Crystal record: NaVOCl4 (C2)

NaVOCl4 was modelled from NaTaOCl4 (C2; itself a constructed crystal) by replacing Ta by V.

Method
We optimised the atoms and lattice with plane-wave rVV10 in our DFT code, keeping the symmetry. We then ran the hybrid DD-r2SCANH+SOC (our DFT code) on the result. For comparison we relaxed it with the hybrid HSE06+D3(BJ) (our DFT code).

Computing times, on virtual CPUs of a shared AMD EPYC server
Method | k-points | One run
rVV10 (our DFT code) | 7×4×7 | 38 s on 1 CPU
r2SCAN+D3(BJ) (our DFT code) | 7×4×7 | 34 s on 1 CPU
DD-r2SCANH+SOC (our DFT code) | 4×2×4 | 3.7 min on 2 CPUs
HSE06+D3(BJ) (our DFT code) | 4×3×4 | 55 s on 1 CPU
PBEsol+DMFT (w2dynamics) | 10×10×6 | not given
One run is the wall time to compute the 7-atom cell from scratch, at fixed geometry with those k-points, plus any analysis of its bands, orbitals and charges, which differs between methods. One run of DD-r2SCANH+SOC (our DFT code) leaves out the run for its permittivity. Semilocal runs correct the energies, forces and stresses of HSE06+D3(BJ) (our DFT code) for a coarse k-mesh, and a single run's time leaves them out. DMFT's k-points and times are for primitive cells, which can have fewer atoms, and one run covers its bands and all the iterations of its loop.

HSE06+D3(BJ) (our DFT code): In tests on layered crystals, this functional made a layer's own lattice about 1% too small, and put the layers about 3% too close. DD-r2SCANH is a dielectric-dependent global hybrid on r2SCAN, whose share of exact exchange is 1/ε∞. By the cell's electronic permittivity in r2SCAN, 1/ε∞ is 23.1%. The HSE06+D3(BJ) k-mesh is coarse, which can put its gap about 0.05 eV off. The geometry comes from the rVV10 functional, which tends to make lattice constants too large, by up to about 3%.

Structure
data_NaVOCl4
_symmetry_space_group_name_H-M 'C2'
_symmetry_Int_Tables_number 5
_cell_length_a 12.121
_cell_length_b 3.87
_cell_length_c 6.656
_cell_angle_alpha 90
_cell_angle_beta 108.86
_cell_angle_gamma 90
loop_
_atom_site_label
_atom_site_fract_x
_atom_site_fract_y
_atom_site_fract_z
O1 0 0.0111 0.5
Na1 0 0.0047 0
Cl1 0.1294 0.5107 0.3105
Cl2 0.3505 0.019 0.1908
V1 0 0.4279 0.5

Na has 8 Cl at 2.88 to 3.22 Å; V has 4 Cl at 2.29 to 2.33 and 1 O at 1.61 Å.

Properties
Method | Band gap (eV) | Formation energy (eV/atom) | Volume per atom (Å³) | Highest TO phonon at Γ (cm⁻¹)
rVV10 | 1.11 | −1.719 | 21.11 | 884
HSE06+D3(BJ) | 2.49 | −1.646 | 20.71 | 1008
DD-r2SCANH+SOC | 3.17 | n/a | n/a | n/a

In rVV10 the gap is nearly direct; the valence edge is mainly Cl p; the conduction edge is mainly V d. BEEF-vdW in the program VASP disagrees on the volume per atom, giving 24.30 Å³. Dynamical mean-field theory (PBEsol+DMFT in w2dynamics; U = 5.8 eV and J = 0.64 eV on V d; a static U of 4 eV on Cl p and 8 eV on O p) describes the paramagnet at 600 K. Such results depend on U and J, and a gap is typically 0.6 eV off. The paramagnet is an insulator, whose states are 2% V d just below the gap and 79% just above. It has a gap of about 1.3 eV and no large unscreened d moment.

Stability
At 0 K, rVV10 finds a vibration that is very soft or unstable, though BEEF-vdW in the program VASP finds no imaginary vibration at the zone centre.